Relaxed surfaces of Ba2SrTi2O7 (I4mm)

Miller indices refer to the conventional cell with roughly a = 4.0 Å, c = 20.9 Å. A slab's termination, or an adsorbate's site, needn't be the most stable one. Unless it was free, the lattice is the bulk crystal's, which may come from another functional.

A (001) slab (2 Ba, 7 O, 1 Sr and 2 Ti atoms), relaxed in r2SCAN+rVV10 with the first 2 atoms held:
12
Lattice="3.9617 0 0 0 3.9617 0 0 0 23.7467" pbc="T T F"
O 0 0 11.843
Ba 1.981 1.981 11.859
O 0 0 7.892
Sr 1.981 1.981 8.117
Ti 0 0 9.774
O 1.981 0 9.794
O 0 1.981 9.794
Ti 0 0 13.884
O 1.981 0 13.875
O 0 1.981 13.875
O 0 0 15.804
Ba 1.981 1.981 15.774

A (312) slab (18 Ba, 63 O, 9 Sr and 18 Ti atoms), relaxed in r2SCAN+rVV10 with the first 44 atoms held:
108
Lattice="10.821 0 0 -2.9009 12.1875 0 0 0 27.4772" pbc="T T F"
O 7.016 4.89 11.632
O 5.566 10.983 11.632
Ba 3.039 2.011 11.719
O 1.667 8.124 11.729
O 5.537 2.606 12.027
Sr 4.256 8.74 12.048
O 0.108 5.821 12.114
O -1.342 11.915 12.114
Ti 7.396 3.048 12.256
O 9.346 3.512 12.496
Ba 7.911 9.61 12.498
Ti 0.507 3.984 12.74
O 7.742 1.199 12.876
O 6.291 7.293 12.876
O 2.392 4.433 12.972
Ba 0.863 10.508 12.963
Sr 4.981 5.049 13.291
O 3.362 11.103 13.271
O 0.833 2.13 13.358
O -0.617 8.224 13.358
Ti 5.22 11.545 13.5
Ba 8.637 5.919 13.742
O 7.17 12.009 13.74
Ti 1.232 0.293 13.984
O 7.016 3.602 14.119
O 5.566 9.696 14.119
O 3.117 0.742 14.216
Ba 1.589 6.817 14.207
Sr 5.707 1.358 14.535
O 4.087 7.412 14.515
O 0.108 4.533 14.602
O -1.342 10.627 14.602
Ti 5.946 7.854 14.744
Ba 9.362 2.228 14.986
O 7.896 8.318 14.984
Ti -0.943 8.79 15.228
O 6.291 6.005 15.363
O 4.841 12.098 15.363
Ba 2.314 3.126 15.451
O 0.942 9.239 15.46
O 0.833 0.842 15.845
O 4.812 3.721 15.758
O -0.617 6.936 15.845
Sr 3.531 9.855 15.779
O 8.162 3.102 7.815
Ba 3.686 0.736 7.985
O 0.511 3.823 8.104
O -0.522 10.672 8.41
O 5.918 1.5 8.691
Ti 7.724 1.695 8.687
Ba 8.56 8.424 8.837
O 5.649 12.183 9.038
Ti 1.466 2.893 9.172
O 3.254 3.338 9.197
O 7.041 6.122 9.227
Ba 1.537 9.357 9.305
O 1.501 1.021 9.402
Sr 5.674 3.975 9.574
O 0.074 7.17 9.629
Ba 9.33 4.745 9.712
O 3.978 10.08 9.785
Ti 5.756 10.464 9.897
O 7.904 10.794 9.946
Ti -1.073 11.245 10.06
O 6.279 8.639 10.28
O 7.831 2.418 10.405
Ba 2.262 5.8 10.432
O 0.965 11.852 10.382
O 0.823 3.424 10.832
Sr 6.239 0.209 10.932
O 4.741 6.197 10.915
Ti 6.562 6.695 10.871
O -0.628 9.527 10.852
Ba 10.113 1.057 11.249
O 8.637 7.248 11.205
Ti -0.304 7.613 11.431
Ti 6.741 4.221 16.043
Ba 7.163 10.785 16.238
O 8.587 4.576 16.284
O 7.022 2.29 16.573
Ti -0.126 5.119 16.629
O 5.579 8.408 16.635
Ba 0.241 11.62 16.57
O 1.708 5.601 16.71
Sr 4.263 6.053 16.888
O 2.659 12.1 16.972
O -1.376 9.428 17.117
O 0.107 3.184 17.219
Ti 7.503 0.582 17.378
O 9.318 1.055 17.544
Ti 0.678 1.383 17.609
O 2.44 1.793 17.828
O 6.249 4.634 17.838
Ba 7.915 7.094 17.763
Sr 4.974 2.454 17.984
O 4.956 10.822 18.061
Ba 0.769 7.795 18.178
O 3.204 8.616 18.197
O -0.705 5.619 18.27
Ti 4.992 8.948 18.305
O -2.177 11.847 18.457
Ba 8.642 3.397 18.664
Ti -1.309 10.178 18.853
O 6.8 1.145 18.997
O 0.492 10.413 19.03
Sr 2.763 11.12 19.222
O 5.884 7.925 19.347
O -1.8 8.765 19.688

A (110) slab (8 Ba, 28 O, 4 Sr and 8 Ti atoms), relaxed in r2SCAN+rVV10:
48
Lattice="5.6027 0 0 -2.8013 10.4521 0 0 0 27.0054" pbc="T T F"
O 4.29 2.01 8.083
O -1.627 8.235 8.25
Ba 2.784 10.423 9.146
Ba 0.038 3.969 9.164
O -0.033 10.395 9.229
Ti 3.051 2.003 9.324
O 2.725 3.914 9.336
Ti -0.277 8.401 9.375
O 0.215 6.543 9.462
Sr 2.738 6.531 9.499
O 1.265 1.951 10.553
O 1.584 8.504 10.582
O 4.142 1.971 10.778
O -1.277 8.399 10.894
Ti 0.116 2.037 12.042
O -0.004 3.996 12.009
O 0.012 0.005 12.106
Ba 2.801 0.017 12.114
Ba 2.829 3.896 12.117
O 2.804 6.489 12.098
Ti 2.693 8.474 12.089
Sr -0.016 6.64 12.155
O 1.411 2.03 13.423
O 1.342 8.421 13.399
O 4.212 2.03 13.583
O -1.459 8.421 13.607
Ba 0 0.017 14.891
O 2.813 0.005 14.899
Ba 0.028 3.896 14.889
O 0.002 6.489 14.908
Sr 2.786 6.64 14.851
Ti -0.108 8.474 14.916
Ti 2.918 2.037 14.964
O 2.798 3.996 14.996
O 1.524 8.399 16.112
O 1.341 1.971 16.227
O -1.217 8.504 16.423
O 4.066 1.951 16.453
Sr -0.063 6.531 17.506
O 3.016 6.543 17.543
Ti 2.524 8.401 17.63
Ti 0.25 2.003 17.682
O -0.076 3.914 17.67
Ba 2.839 3.969 17.842
O 2.768 10.395 17.776
Ba -0.017 10.423 17.86
O 1.174 8.235 18.755
O 1.489 2.01 18.923

A (211) slab (24 Ba, 84 O, 12 Sr and 24 Ti atoms), relaxed in r2SCAN+rVV10 with the first 54 atoms held:
144
Lattice="10.821 0 0 -4.3513 17.1746 0 0 0 26.3924" pbc="T T F"
O 1.629 3.154 11.257
O -0.547 11.742 11.257
Ba -1.442 6.946 11.431
Ba -3.617 15.533 11.431
O 8.537 2.163 11.6
O 6.361 10.75 11.6
Ba 5.606 5.99 11.761
Ba 3.431 14.577 11.761
O 3.108 5.357 11.979
O 0.932 13.944 11.979
O 2.354 0.596 12.14
Ti 1.249 4.886 12.142
O 0.178 9.184 12.14
Ti -0.926 13.473 12.142
O -0.701 4.392 12.312
O -2.876 12.979 12.312
Ti 8.138 3.89 12.485
O 7.087 8.192 12.482
Ti 5.963 12.477 12.485
O 4.911 16.78 12.482
O 6.253 3.412 12.65
O 4.077 11.999 12.65
Sr 3.664 2.756 12.877
Sr 1.488 11.343 12.877
O 0.904 6.626 13.023
O -1.272 15.213 13.023
Ba 0.009 1.83 13.196
Ba -2.167 10.417 13.196
O 7.812 5.635 13.365
O 5.636 14.222 13.365
Ba 7.057 0.874 13.526
Ba 4.881 9.461 13.526
O 4.558 0.241 13.745
O 2.383 8.828 13.745
O 1.629 4.068 13.906
Ti 0.524 8.357 13.907
O -0.547 12.655 13.906
Ti -1.652 16.945 13.907
O -1.426 7.863 14.078
O -3.602 16.451 14.078
O 8.537 3.077 14.248
O 6.361 11.664 14.248
Ti 7.413 7.361 14.251
Ti 5.237 15.949 14.251
O 5.528 6.884 14.416
O 3.352 15.471 14.416
Sr 2.939 6.228 14.642
Sr 0.763 14.815 14.642
O 2.354 1.51 14.788
O 0.178 10.098 14.788
Ba -0.716 5.302 14.962
Ba -2.892 13.889 14.962
O 9.262 0.519 15.13
O 7.087 9.106 15.13
O -2.498 15.135 7.546
Ba 0.38 0.103 7.908
O 5.852 12.936 7.925
O 2.055 6.309 8.017
O 7.778 4.004 8.068
Ba 2.781 16.255 8.229
Ba 4.894 7.63 8.35
O 0.494 15.388 8.563
O 1.648 2.322 8.72
O -1.266 6.008 8.653
O -0.422 11.075 8.728
Ti 0.475 6.66 8.809
Ti -1.314 15.368 8.79
O 8.597 1.164 8.95
Ti 7.516 5.444 9.004
O 6.281 9.775 9.004
O 5.547 5.228 9.075
O 3.226 13.716 9.11
Ti 5.052 13.938 9.063
Ba -2.876 11.93 9.302
O 5.233 15.778 9.266
Sr 3.007 4.452 9.369
Ba -0.706 3.449 9.517
O 0.414 8.312 9.511
Sr 0.895 12.977 9.49
O -1.89 16.917 9.567
O 7.129 7.299 9.743
Ba 6.399 2.556 9.791
Ba 4.217 10.969 9.968
Ti -0.089 10.131 10.181
Ti 2.144 1.568 10.318
O 0.907 5.689 10.347
O -1.384 14.204 10.255
O 3.945 2.02 10.413
O -0.005 0.864 10.492
Ti 6.933 9.036 10.523
O -2.126 9.555 10.505
O 1.742 10.63 10.456
Ti 8.95 0.566 10.647
O 7.847 4.709 10.682
O 4.54 8.389 10.728
O 5.65 13.325 10.705
O 2.673 16.991 10.725
Sr 2.212 7.98 11.264
Sr 0.142 16.572 11.255
Ba 6.38 4.29 15.248
Ba 4.082 12.894 15.199
O 3.921 3.846 15.557
O 1.53 12.617 15.571
O 0.887 7.56 15.677
Ti -0.201 11.659 15.686
O -1.313 15.967 15.686
O 0.021 2.691 15.82
Ti 1.789 3.242 15.784
O -2.035 11.508 15.976
O 6.929 1.705 16.117
O 7.838 6.591 16.102
Ti 6.521 10.698 16.118
O 5.684 15.182 16.144
Ti 8.837 2.17 16.214
O 4.718 10.248 16.151
Sr 4.359 1.317 16.316
Sr 2.229 9.633 16.502
O 1.517 4.974 16.586
O 8.466 3.986 16.909
Ba -1.414 8.862 16.877
O 6.308 12.511 16.895
O 1.125 15.534 16.998
Ba 0.799 0.375 17.057
Ba 3.425 16.518 17.163
O 2.446 2.518 17.337
O 3.142 6.912 17.256
Ba 5.64 7.777 17.252
Ti 1.178 6.851 17.37
O 0.308 11.128 17.369
Ti -0.643 15.605 17.402
Ti 8.362 5.625 17.631
Ti 5.63 14.045 17.641
O 9.273 1.319 17.69
O 7.123 9.98 17.685
O -0.737 6.344 17.799
Sr 3.532 4.559 17.853
O -0.866 13.874 17.94
Sr 1.5 13.206 17.966
O 3.839 13.895 17.967
O 1.063 8.375 18.209
O -1.031 17.063 18.255
O 6.882 5.909 18.555
Ba -2.543 12.219 18.628
O 6.803 14.433 18.855

A (310) slab (18 Ba, 63 O, 9 Sr and 18 Ti atoms), relaxed in r2SCAN+rVV10 with the first 40 atoms held:
108
Lattice="12.1854 0 0 5.7453 10.746 0 0 0 27.0752" pbc="T T F"
O 8.807 1.627 11.658
O 12.282 3.709 11.658
O 5.587 7 11.658
O 9.061 9.082 11.658
Ba 11.534 1.07 12.285
Ba 2.699 3.078 12.285
O 4.917 4.408 12.285
Ti 6.568 5.397 12.285
O 8.3 6.435 12.285
Ti 10.06 7.489 12.285
O 11.734 8.493 12.285
Sr 14.033 9.871 12.285
O 2.028 0.485 12.911
O 7.519 3.776 12.911
O 10.993 5.858 12.911
O 16.484 9.149 12.911
O 6.849 1.184 13.538
Ti 8.5 2.173 13.538
O 10.232 3.211 13.538
Ti 11.992 4.266 13.538
O 13.666 5.269 13.538
Sr 3.78 6.647 13.538
Ba 7.026 8.592 13.538
Ba 10.376 10.6 13.538
O 9.451 0.552 14.164
O 12.926 2.634 14.164
O 6.231 5.925 14.164
O 9.705 8.007 14.164
Ti 1.738 1.042 14.79
O 3.412 2.045 14.79
Sr 5.712 3.423 14.79
Ba 8.958 5.368 14.79
Ba 12.308 7.376 14.79
O 14.527 8.706 14.79
Ti 16.177 9.695 14.79
O 17.909 10.733 14.79
O 8.163 2.701 15.417
O 11.637 4.784 15.417
O 4.943 8.074 15.417
O 8.417 10.157 15.417
O 9.762 7.086 7.736
O 6.808 5.477 7.781
O 9.517 0.279 8.046
Ba 3.254 2.011 8.581
Ba 17.783 10.663 8.607
Ti 6.88 4.051 8.737
Ti 11.06 6.478 8.672
O 12.507 7.59 8.695
Sr 14.595 8.822 8.758
O 5.234 3.341 9.008
O 8.166 2.714 9.106
O 11.587 4.689 9.057
O 8.393 10.194 9.147
O 4.834 8.07 9.176
Ba 7.68 7.436 9.422
Ti 9.06 1.075 9.564
O 10.972 2.093 9.712
O 14.25 4.063 9.671
Ba 10.967 9.56 9.686
Ti 12.504 3.241 9.899
Sr 4.362 5.609 9.876
O 7.503 0.003 9.952
O 1.331 1.558 10.233
O 6.96 4.884 10.407
O 10.353 6.892 10.376
O 15.89 10.208 10.483
Ti 8.106 10.619 10.932
O 4.058 0.987 10.96
Ba 9.556 4.222 11.028
Ti 4.644 8.613 10.982
O 6.39 9.644 10.969
Sr 6.339 2.194 11.135
Ba 13.001 6.304 11.099
O 15.143 7.578 11.087
Sr 7.55 0.117 15.925
Ba 14.189 4.236 15.976
O 4.249 5.433 15.997
Ba 10.918 2.212 16.052
Ti 5.944 6.57 16.11
O 7.616 7.52 16.111
Ti 9.432 8.573 16.133
O 11.118 9.611 16.082
O 1.357 1.588 16.7
O 10.31 6.953 16.658
O 15.914 10.285 16.666
O 6.921 4.879 16.789
Ti 7.929 3.17 17.16
Sr 15.273 7.645 17.178
O 6.137 2.44 17.31
O 12.983 6.386 17.317
Ba 3.995 0.858 17.394
O 9.432 4.289 17.375
Ti 11.406 5.339 17.575
Ba 6.357 9.738 17.644
O 8.76 1.644 17.947
O 5.487 6.928 17.896
O 9.095 9.035 17.922
O 12.19 3.655 18.034
O 13.811 9.468 18.136
Sr 4.961 4.48 18.189
Ti 15.173 10.65 18.339
Ti 1.361 2.394 18.418
O 2.996 3.185 18.356
Ba 8.371 6.466 18.461
Ba 11.635 8.367 18.641
O 10.86 6.029 19.108
O 1.411 0.933 19.321
O 16.444 10.085 19.332

A (101) slab (12 Ba, 42 O, 6 Sr and 12 Ti atoms), relaxed in r2SCAN+rVV10 with the first 26 atoms held:
72
Lattice="7.9234 0 0 -1.9809 10.6381 0 0 0 27.4773" pbc="T T F"
O 0 9.507 11.792
O 3.962 9.507 11.792
O 0 0.848 12.168
O 3.962 0.848 12.168
Ti 1.981 0.885 12.175
Ti 5.943 0.885 12.175
O 1.981 2.802 12.538
O 5.943 2.802 12.538
Sr 1.981 5.436 13.037
Sr 5.943 5.436 13.037
O 0 7.137 13.359
O 3.962 7.137 13.359
Ba 1.981 9.154 13.742
Ba 5.943 9.154 13.742
O 1.981 0.479 14.114
O 5.943 0.479 14.114
Ba 0 2.354 14.469
Ba 3.962 2.354 14.469
O 0 4.895 14.951
O 3.962 4.895 14.951
Ti 0 6.786 15.309
O 1.981 6.768 15.306
Ti 3.962 6.786 15.309
O 5.943 6.768 15.306
O 0 8.769 15.685
O 3.962 8.769 15.685
O 2.091 0.03 7.857
O 4.343 1.605 8.049
O -0.104 1.631 8.131
Ti 1.775 1.681 8.339
Ti 5.98 2.056 8.502
O 2.029 3.583 8.764
O 5.962 3.787 8.966
Sr 1.989 6.05 9.35
Sr 5.929 6.162 9.376
O 0.003 7.723 9.505
O 3.961 7.801 9.472
Ba 1.912 9.91 9.609
Ba 6.008 9.84 9.726
O 1.938 1.221 10.193
O 5.983 1.193 10.169
Ba 3.883 3.118 10.585
Ba 0.051 3.144 10.677
O 3.932 5.611 11.087
O 0.037 5.596 11.15
O 1.984 7.532 11.426
O 5.942 7.519 11.427
Ti 0.018 7.564 11.377
Ti 3.941 7.597 11.36
O 0.002 0.11 16.098
Ti 2.001 0.062 16.15
O 3.961 0.088 16.09
Ti 5.927 0.115 16.131
O 2.011 2.039 16.508
O 5.908 2.071 16.454
Sr 5.86 4.56 16.775
Sr 2.09 4.566 16.852
O 4.001 6.416 17.254
O -0.038 6.536 17.297
Ba 5.875 8.433 17.72
Ba 2.062 8.386 17.802
O 0.001 10.355 18.015
O 3.964 10.447 17.977
O -0.024 3.966 18.2
Ba 0.015 1.477 18.336
Ba 3.955 1.581 18.368
O 3.908 4.082 18.524
Ti -0.012 5.608 18.872
Ti 4.118 5.957 19.076
O 1.709 5.91 19.279
O 6.043 5.915 19.263
O 3.87 7.599 19.616

A (211) slab (12 Ba, 42 O, 6 Sr and 12 Ti atoms), relaxed in r2SCAN+rVV10 with the first 28 atoms held:
72
Lattice="8.8586 0 0 2.6576 10.4896 0 0 0 26.2236" pbc="T T F"
O 0.886 2.204 11.089
Ba 5.315 0.159 11.262
O 3.543 8.657 11.431
Ba 7.973 6.756 11.592
O 7.973 4.179 11.81
O 3.543 2.279 11.971
Ti 7.973 2.261 11.973
O 7.973 0.25 12.143
O 6.201 8.732 12.313
Ti 10.63 8.695 12.317
O 1.772 6.75 12.481
Sr 1.772 4.079 12.708
O 6.201 2.354 12.854
Ba 1.772 0.308 13.027
O 8.859 8.807 13.196
Ba 4.429 6.906 13.357
O 4.429 4.328 13.576
Ti 4.429 2.411 13.738
O 8.859 2.428 13.737
O 4.429 0.399 13.909
Ti 7.087 8.844 14.082
O 2.658 8.882 14.079
O 7.087 6.9 14.247
Sr 7.087 4.229 14.473
O 2.658 2.503 14.619
Ba 7.087 0.458 14.793
O 5.315 8.956 14.962
Ba 9.745 7.055 15.123
O 6.731 3.459 7.938
O 10.432 8.345 7.923
Ba 6.215 6.449 8.17
O 6.293 0.106 8.506
O 1.547 2.171 8.549
Ti 6.068 1.948 8.671
O 4.494 8.331 8.825
O 8.661 6.528 8.941
Ti 8.993 8.463 8.862
Ba 2.822 10.454 9.133
Sr 8.837 3.901 9.242
O 4.432 2.255 9.354
O 7.079 8.572 9.595
Ba 2.707 6.659 9.711
Ti 2.546 2.25 9.99
O 7.07 2.138 10.235
O 2.541 4.138 10.297
Ti 5.354 8.763 10.335
O 2.614 0.134 10.364
O 5.399 6.354 10.608
O 9.745 8.61 10.564
Sr 5.192 3.976 11.04
O 9.472 4.453 15.441
Ti 1.03 2.494 15.467
O 5.457 2.485 15.608
O 0.725 0.676 15.776
Ti 3.608 8.88 15.907
O 3.568 6.997 16.012
O 7.909 9.107 16.031
Sr 3.411 4.441 16.212
Ba 3.539 0.669 16.742
O 6.426 4.794 16.832
O 10.657 9.104 16.781
Ba 6.108 7.27 17.029
O 1.577 2.789 17.214
Ti 5.948 3.108 17.319
Ti 9.007 8.828 17.529
O 4.466 9.298 17.495
Sr 8.826 4.574 17.819
O 8.678 7.051 17.889
O 7.517 2.554 18.035
O 4.383 3.142 18.093
Ba 8.842 0.504 18.415
O 8.795 10.132 18.644
